Relaxed structures from a DFT study of the reaction Pb (adatom) + Si (top layer) → Pb (top layer) + Si (adatom) (an adatom's exchange into the top layer) on clean Si(001)-2×1, strained by +3.0% in its plane

They can include metastable forms and reference structures, such as a clean host or a free molecule. Learned potentials proposed many of the starting structures, and made any amorphous part.

A slab (H32PbSi112), relaxed in r2SCAN+rVV10 with the first 64 atoms held:
145
Lattice="15.836 0 0 0 15.836 0 0 0 22.5" pbc="T T F"
H 1.98 0.826 6
H 5.939 0.826 6
H 9.898 0.826 6
H 13.857 0.826 6
H 1.98 3.134 6
H 5.939 3.134 6
H 9.898 3.134 6
H 13.857 3.134 6
H 1.98 4.785 6
H 5.939 4.785 6
H 9.898 4.785 6
H 13.857 4.785 6
H 1.98 7.093 6
H 5.939 7.093 6
H 9.898 7.093 6
H 13.857 7.093 6
H 1.98 8.743 6
H 5.939 8.743 6
H 9.898 8.743 6
H 13.857 8.743 6
H 1.98 11.052 6
H 5.939 11.052 6
H 9.898 11.052 6
H 13.857 11.052 6
H 1.98 12.703 6
H 5.939 12.703 6
H 9.898 12.703 6
H 13.857 12.703 6
H 1.98 15.011 6
H 5.939 15.011 6
H 9.898 15.011 6
H 13.857 15.011 6
Si 1.98 1.98 6.943
Si 5.939 1.98 6.943
Si 9.898 1.98 6.943
Si 13.857 1.98 6.943
Si 1.98 5.939 6.943
Si 5.939 5.939 6.943
Si 9.898 5.939 6.943
Si 13.857 5.939 6.943
Si 1.98 9.898 6.943
Si 5.939 9.898 6.943
Si 9.898 9.898 6.943
Si 13.857 9.898 6.943
Si 1.98 13.857 6.943
Si 5.939 13.857 6.943
Si 9.898 13.857 6.943
Si 13.857 13.857 6.943
Si 0 1.98 8.273
Si 3.959 1.98 8.273
Si 7.918 1.98 8.273
Si 11.877 1.98 8.273
Si 0 5.939 8.273
Si 3.959 5.939 8.273
Si 7.918 5.939 8.273
Si 11.877 5.939 8.273
Si 0 9.898 8.273
Si 3.959 9.898 8.273
Si 7.918 9.898 8.273
Si 11.877 9.898 8.273
Si 0 13.857 8.273
Si 3.959 13.857 8.273
Si 7.918 13.857 8.273
Si 11.877 13.857 8.273
Si 15.825 0 9.599
Si 3.985 3.957 9.606
Si 7.891 3.963 9.613
Si 11.878 3.967 9.62
Si 15.796 3.953 9.598
Si 3.967 7.908 9.578
Si 7.901 7.919 9.598
Si 11.921 7.916 9.605
Si 15.812 7.916 9.593
Si 3.959 11.892 9.58
Si 7.881 11.879 9.592
Si 11.903 11.882 9.597
Si 15.803 11.886 9.591
Si 4.018 15.833 9.595
Si 7.909 15.826 9.616
Si 11.911 15.826 9.616
Si 2.016 0.001 10.823
Si 1.967 3.931 10.842
Si 1.979 7.915 10.843
Si 9.888 11.848 10.836
Si 1.965 11.904 10.843
Si 9.871 4.019 10.904
Si 9.913 7.911 10.855
Si 9.911 15.8 10.893
Si 13.88 0.002 11.017
Si 5.937 3.958 11.027
Si 13.844 3.951 11.014
Si 5.915 7.893 10.956
Si 13.88 7.913 11.018
Si 5.902 11.916 10.965
Si 13.859 11.897 10.998
Si 5.963 15.828 11.032
Si 1.985 1.96 12.119
Si 9.898 1.996 12.137
Si 1.948 5.929 12.111
Si 1.962 9.902 12.113
Si 9.979 9.881 12.118
Si 1.987 13.876 12.115
Si 9.893 5.998 12.239
Si 5.882 9.905 12.227
Si 9.882 13.779 12.182
Si 13.908 9.927 12.348
Si 5.918 1.973 12.408
Si 13.859 1.969 12.399
Si 13.863 5.92 12.387
Si 5.958 5.952 12.392
Si 5.915 13.848 12.421
Si 13.879 13.867 12.396
Si 7.955 9.897 13.343
Si 3.836 1.842 13.647
Si 11.767 1.875 13.619
Si 0.114 2.048 13.614
Si 8.014 2.02 13.606
Si 0.109 5.873 13.606
Si 3.861 5.903 13.562
Si 11.827 6.034 13.649
Si 3.885 9.941 13.562
Si 11.862 9.87 13.566
Si 0.124 9.971 13.6
Si 0.127 13.79 13.614
Si 3.831 13.995 13.647
Si 7.994 6.094 13.72
Si 7.983 13.724 13.693
Si 11.806 13.967 13.655
Si 2.9 7.927 14.218
Si 1.029 0.005 14.316
Si 2.885 3.879 14.259
Si 11.011 3.968 14.3
Si 11.015 11.884 14.262
Si 2.894 11.956 14.257
Si 8.935 15.789 14.323
Si 8.748 4.022 14.623
Si 0.678 7.923 14.626
Si 8.677 8.14 14.84
Si 8.691 11.706 14.794
Si 0.681 3.954 14.929
Si 0.689 11.883 14.931
Si 11.155 0.002 14.961
Si 3.256 0.002 15.065
Pb 11.369 7.999 15.554
Si 7.361 9.949 15.689
